Relaxed structures: Sc2Ir3Ga

In Sc2Ir3Ga, one Ga atom in 6 was replaced by Zn, In or Sn. All runs used one cell of 36 atoms, in which the atoms and the lattice relaxed.

Sc2Ir3Ga (P-3m1), relaxed in PBEsol:
{"group": "P-3m1", "cell": {"a": 4.417, "c": 10.832}, "sites": [["Ga", "2d", "1/3", "2/3", 0.3355], ["Ir", "2c", 0, 0, 0.2532], ["Ir", "2d", "1/3", "2/3", 0.0859], ["Ir", "2d", "1/3", "2/3", 0.581], ["Sc", "1a", 0, 0, 0], ["Sc", "1b", 0, 0, 0.5], ["Sc", "2d", "1/3", "2/3", 0.8261]]}

Sc2Ir3Ga (P-3m1), relaxed in HISS:
{"group": "P-3m1", "cell": {"a": 4.416, "c": 10.838}, "sites": [["Ga", "2d", "1/3", "2/3", 0.6644], ["Ir", "2c", 0, 0, 0.2534], ["Ir", "2d", "1/3", "2/3", 0.4189], ["Ir", "2d", "1/3", "2/3", 0.9141], ["Sc", "1a", 0, 0, 0], ["Sc", "1b", 0, 0, 0.5], ["Sc", "2d", "1/3", "2/3", 0.1738]]}

Sc2Ir3Ga (P-3m1), relaxed in HSE06:
{"group": "P-3m1", "cell": {"a": 4.432, "c": 10.873}, "sites": [["Ga", "2d", "1/3", "2/3", 0.6644], ["Ir", "2c", 0, 0, 0.2533], ["Ir", "2d", "1/3", "2/3", 0.4189], ["Ir", "2d", "1/3", "2/3", 0.9141], ["Sc", "1a", 0, 0, 0], ["Sc", "1b", 0, 0, 0.5], ["Sc", "2d", "1/3", "2/3", 0.1738]]}

Zn substituting for Ga in Sc2Ir3Ga (P-3m1), 1 in 6, relaxed in r2SCAN:
{"group": "P31m", "cell": {"a": 7.7, "c": 10.882}, "sites": [["Ga", "2b", "1/3", "2/3", 0.3356], ["Ga", "3c", 0, 0.6667, 0.6643], ["Ir", "1a", 0, 0, 0.0845], ["Ir", "1a", 0, 0, 0.5823], ["Ir", "2b", "1/3", "2/3", 0.0863], ["Ir", "2b", "1/3", "2/3", 0.581], ["Ir", "3c", 0, 0.3336, 0.7464], ["Ir", "3c", 0, 0.3356, 0.2529], ["Ir", "3c", 0, 0.6646, 0.4199], ["Ir", "3c", 0, 0.6666, 0.9135], ["Sc", "1a", 0, 0, 0.8256], ["Sc", "2b", "1/3", "2/3", 0.8256], ["Sc", "3c", 0, 0.3316, 0.4991], ["Sc", "3c", 0, 0.3335, 0.0004], ["Sc", "3c", 0, 0.6687, 0.1754], ["Zn", "1a", 0, 0, 0.3351]]}

Zn substituting for Ga in Sc2Ir3Ga (P-3m1), 1 in 6, relaxed in PBEsol:
{"group": "P31m", "cell": {"a": 7.657, "c": 10.816}, "sites": [["Ga", "2b", "1/3", "2/3", 0.6646], ["Ga", "3c", 0, 0.6667, 0.3355], ["Ir", "1a", 0, 0, 0.4178], ["Ir", "1a", 0, 0, 0.9157], ["Ir", "2b", "1/3", "2/3", 0.4189], ["Ir", "2b", "1/3", "2/3", 0.9139], ["Ir", "3c", 0, 0.3336, 0.2533], ["Ir", "3c", 0, 0.3354, 0.7474], ["Ir", "3c", 0, 0.6648, 0.5802], ["Ir", "3c", 0, 0.6666, 0.0862], ["Sc", "1a", 0, 0, 0.1741], ["Sc", "2b", "1/3", "2/3", 0.174], ["Sc", "3c", 0, 0.3316, 0.5009], ["Sc", "3c", 0, 0.3335, 0.9996], ["Sc", "3c", 0, 0.6687, 0.825], ["Zn", "1a", 0, 0, 0.6651]]}

Zn substituting for Ga in Sc2Ir3Ga (P-3m1), 1 in 6, relaxed in HISS:
{"group": "P31m", "cell": {"a": 7.66, "c": 10.827}, "sites": [["Ga", "2b", "1/3", "2/3", 0.3353], ["Ga", "3c", 0, 0.6667, 0.6645], ["Ir", "1a", 0, 0, 0.084], ["Ir", "1a", 0, 0, 0.5827], ["Ir", "2b", "1/3", "2/3", 0.0861], ["Ir", "2b", "1/3", "2/3", 0.5812], ["Ir", "3c", 0, 0.3336, 0.7465], ["Ir", "3c", 0, 0.3359, 0.2528], ["Ir", "3c", 0, 0.6643, 0.4198], ["Ir", "3c", 0, 0.6667, 0.9136], ["Sc", "1a", 0, 0, 0.8259], ["Sc", "2b", "1/3", "2/3", 0.8259], ["Sc", "3c", 0, 0.3315, 0.4992], ["Sc", "3c", 0, 0.3336, 0.0004], ["Sc", "3c", 0, 0.6687, 0.175], ["Zn", "1a", 0, 0, 0.335]]}

Zn substituting for Ga in Sc2Ir3Ga (P-3m1), 1 in 6, relaxed in HSE06:
{"group": "P31m", "cell": {"a": 7.686, "c": 10.863}, "sites": [["Ga", "2b", "1/3", "2/3", 0.6647], ["Ga", "3c", 0, 0.3333, 0.3355], ["Ir", "1a", 0, 0, 0.4173], ["Ir", "1a", 0, 0, 0.9161], ["Ir", "2b", "1/3", "2/3", 0.4188], ["Ir", "2b", "1/3", "2/3", 0.914], ["Ir", "3c", 0, 0.3334, 0.0863], ["Ir", "3c", 0, 0.3357, 0.5802], ["Ir", "3c", 0, 0.6641, 0.7473], ["Ir", "3c", 0, 0.6664, 0.2534], ["Sc", "1a", 0, 0, 0.1741], ["Sc", "2b", "1/3", "2/3", 0.1741], ["Sc", "3c", 0, 0.3312, 0.8249], ["Sc", "3c", 0, 0.6664, 0.9996], ["Sc", "3c", 0, 0.6685, 0.5008], ["Zn", "1a", 0, 0, 0.6651]]}

In substituting for Ga in Sc2Ir3Ga (P-3m1), 1 in 6, relaxed in r2SCAN:
{"group": "P31m", "cell": {"a": 7.721, "c": 10.936}, "sites": [["Ga", "2b", "1/3", "2/3", 0.6643], ["Ga", "3c", 0, 0.3344, 0.335], ["In", "1a", 0, 0, 0.6644], ["Ir", "1a", 0, 0, 0.4126], ["Ir", "1a", 0, 0, 0.9197], ["Ir", "2b", "1/3", "2/3", 0.4187], ["Ir", "2b", "1/3", "2/3", 0.9146], ["Ir", "3c", 0, 0.3333, 0.0867], ["Ir", "3c", 0, 0.3406, 0.579], ["Ir", "3c", 0, 0.6595, 0.7483], ["Ir", "3c", 0, 0.6666, 0.2531], ["Sc", "1a", 0, 0, 0.1729], ["Sc", "2b", "1/3", "2/3", 0.1745], ["Sc", "3c", 0, 0.332, 0.827], ["Sc", "3c", 0, 0.6653, 0.0008], ["Sc", "3c", 0, 0.6681, 0.4988]]}

In substituting for Ga in Sc2Ir3Ga (P-3m1), 1 in 6, relaxed in PBEsol:
{"group": "P31m", "cell": {"a": 7.677, "c": 10.872}, "sites": [["Ga", "2b", "1/3", "2/3", 0.3354], ["Ga", "3c", 0, 0.3345, 0.6653], ["In", "1a", 0, 0, 0.3354], ["Ir", "1a", 0, 0, 0.0799], ["Ir", "1a", 0, 0, 0.5877], ["Ir", "2b", "1/3", "2/3", 0.0852], ["Ir", "2b", "1/3", "2/3", 0.5813], ["Ir", "3c", 0, 0.3333, 0.9136], ["Ir", "3c", 0, 0.3408, 0.4209], ["Ir", "3c", 0, 0.6593, 0.2513], ["Ir", "3c", 0, 0.6667, 0.7472], ["Sc", "1a", 0, 0, 0.8275], ["Sc", "2b", "1/3", "2/3", 0.8258], ["Sc", "3c", 0, 0.3317, 0.1727], ["Sc", "3c", 0, 0.6653, 0.9992], ["Sc", "3c", 0, 0.6685, 0.5011]]}

In substituting for Ga in Sc2Ir3Ga (P-3m1), 1 in 6, relaxed in HISS:
{"group": "P31m", "cell": {"a": 7.677, "c": 10.876}, "sites": [["Ga", "2b", "1/3", "2/3", 0.6644], ["Ga", "3c", 0, 0.3342, 0.3349], ["In", "1a", 0, 0, 0.6646], ["Ir", "1a", 0, 0, 0.4131], ["Ir", "1a", 0, 0, 0.9195], ["Ir", "2b", "1/3", "2/3", 0.4185], ["Ir", "2b", "1/3", "2/3", 0.9147], ["Ir", "3c", 0, 0.3332, 0.0864], ["Ir", "3c", 0, 0.3398, 0.5794], ["Ir", "3c", 0, 0.6602, 0.7482], ["Ir", "3c", 0, 0.6667, 0.253], ["Sc", "1a", 0, 0, 0.1727], ["Sc", "2b", "1/3", "2/3", 0.174], ["Sc", "3c", 0, 0.3323, 0.8274], ["Sc", "3c", 0, 0.6655, 0.0007], ["Sc", "3c", 0, 0.6678, 0.4989]]}

In substituting for Ga in Sc2Ir3Ga (P-3m1), 1 in 6, relaxed in HSE06:
{"group": "P31m", "cell": {"a": 7.704, "c": 10.912}, "sites": [["Ga", "2b", "1/3", "2/3", 0.6645], ["Ga", "3c", 0, 0.3343, 0.3348], ["In", "1a", 0, 0, 0.6646], ["Ir", "1a", 0, 0, 0.4129], ["Ir", "1a", 0, 0, 0.9197], ["Ir", "2b", "1/3", "2/3", 0.4185], ["Ir", "2b", "1/3", "2/3", 0.9148], ["Ir", "3c", 0, 0.3332, 0.0864], ["Ir", "3c", 0, 0.3401, 0.5793], ["Ir", "3c", 0, 0.66, 0.7484], ["Ir", "3c", 0, 0.6666, 0.2529], ["Sc", "1a", 0, 0, 0.1727], ["Sc", "2b", "1/3", "2/3", 0.174], ["Sc", "3c", 0, 0.3322, 0.8273], ["Sc", "3c", 0, 0.6655, 0.0008], ["Sc", "3c", 0, 0.6679, 0.4988]]}

Sn substituting for Ga in Sc2Ir3Ga (P-3m1), 1 in 6, relaxed in r2SCAN:
{"group": "P31m", "cell": {"a": 7.723, "c": 10.942}, "sites": [["Ga", "2b", "1/3", "2/3", 0.6643], ["Ga", "3c", 0, 0.6657, 0.3348], ["Ir", "1a", 0, 0, 0.4138], ["Ir", "1a", 0, 0, 0.9178], ["Ir", "2b", "1/3", "2/3", 0.4189], ["Ir", "2b", "1/3", "2/3", 0.9143], ["Ir", "3c", 0, 0.3332, 0.2534], ["Ir", "3c", 0, 0.3384, 0.7473], ["Ir", "3c", 0, 0.6613, 0.5798], ["Ir", "3c", 0, 0.6667, 0.0867], ["Sc", "1a", 0, 0, 0.1729], ["Sc", "2b", "1/3", "2/3", 0.1745], ["Sc", "3c", 0, 0.3334, 0.498], ["Sc", "3c", 0, 0.3344, 0.0012], ["Sc", "3c", 0, 0.6663, 0.8279], ["Sn", "1a", 0, 0, 0.664]]}

Sn substituting for Ga in Sc2Ir3Ga (P-3m1), 1 in 6, relaxed in PBEsol:
{"group": "P31m", "cell": {"a": 7.68, "c": 10.878}, "sites": [["Ga", "2b", "1/3", "2/3", 0.3353], ["Ga", "3c", 0, 0.6655, 0.6655], ["Ir", "1a", 0, 0, 0.0817], ["Ir", "1a", 0, 0, 0.5866], ["Ir", "2b", "1/3", "2/3", 0.0854], ["Ir", "2b", "1/3", "2/3", 0.5811], ["Ir", "3c", 0, 0.3331, 0.7469], ["Ir", "3c", 0, 0.3387, 0.2523], ["Ir", "3c", 0, 0.6609, 0.4202], ["Ir", "3c", 0, 0.6667, 0.9136], ["Sc", "1a", 0, 0, 0.8276], ["Sc", "2b", "1/3", "2/3", 0.8258], ["Sc", "3c", 0, 0.333, 0.502], ["Sc", "3c", 0, 0.3345, 0.9987], ["Sc", "3c", 0, 0.6666, 0.1718], ["Sn", "1a", 0, 0, 0.3359]]}

Sn substituting for Ga in Sc2Ir3Ga (P-3m1), 1 in 6, relaxed in HISS:
{"group": "P31m", "cell": {"a": 7.679, "c": 10.882}, "sites": [["Ga", "2b", "1/3", "2/3", 0.3355], ["Ga", "3c", 0, 0.6658, 0.6655], ["Ir", "1a", 0, 0, 0.0827], ["Ir", "1a", 0, 0, 0.5853], ["Ir", "2b", "1/3", "2/3", 0.0856], ["Ir", "2b", "1/3", "2/3", 0.5812], ["Ir", "3c", 0, 0.3332, 0.7467], ["Ir", "3c", 0, 0.3375, 0.2528], ["Ir", "3c", 0, 0.6623, 0.4199], ["Ir", "3c", 0, 0.6668, 0.9136], ["Sc", "1a", 0, 0, 0.8272], ["Sc", "2b", "1/3", "2/3", 0.826], ["Sc", "3c", 0, 0.3338, 0.5019], ["Sc", "3c", 0, 0.3343, 0.9988], ["Sc", "3c", 0, 0.6659, 0.1718], ["Sn", "1a", 0, 0, 0.3356]]}

Sn substituting for Ga in Sc2Ir3Ga (P-3m1), 1 in 6, relaxed in HSE06:
{"group": "P31m", "cell": {"a": 7.706, "c": 10.919}, "sites": [["Ga", "2b", "1/3", "2/3", 0.6645], ["Ga", "3c", 0, 0.3342, 0.3345], ["Ir", "1a", 0, 0, 0.4145], ["Ir", "1a", 0, 0, 0.9176], ["Ir", "2b", "1/3", "2/3", 0.4188], ["Ir", "2b", "1/3", "2/3", 0.9145], ["Ir", "3c", 0, 0.3332, 0.0864], ["Ir", "3c", 0, 0.338, 0.5801], ["Ir", "3c", 0, 0.6623, 0.7474], ["Ir", "3c", 0, 0.6668, 0.2532], ["Sc", "1a", 0, 0, 0.1728], ["Sc", "2b", "1/3", "2/3", 0.1741], ["Sc", "3c", 0, 0.334, 0.8282], ["Sc", "3c", 0, 0.6657, 0.0012], ["Sc", "3c", 0, 0.6663, 0.4981], ["Sn", "1a", 0, 0, 0.6644]]}
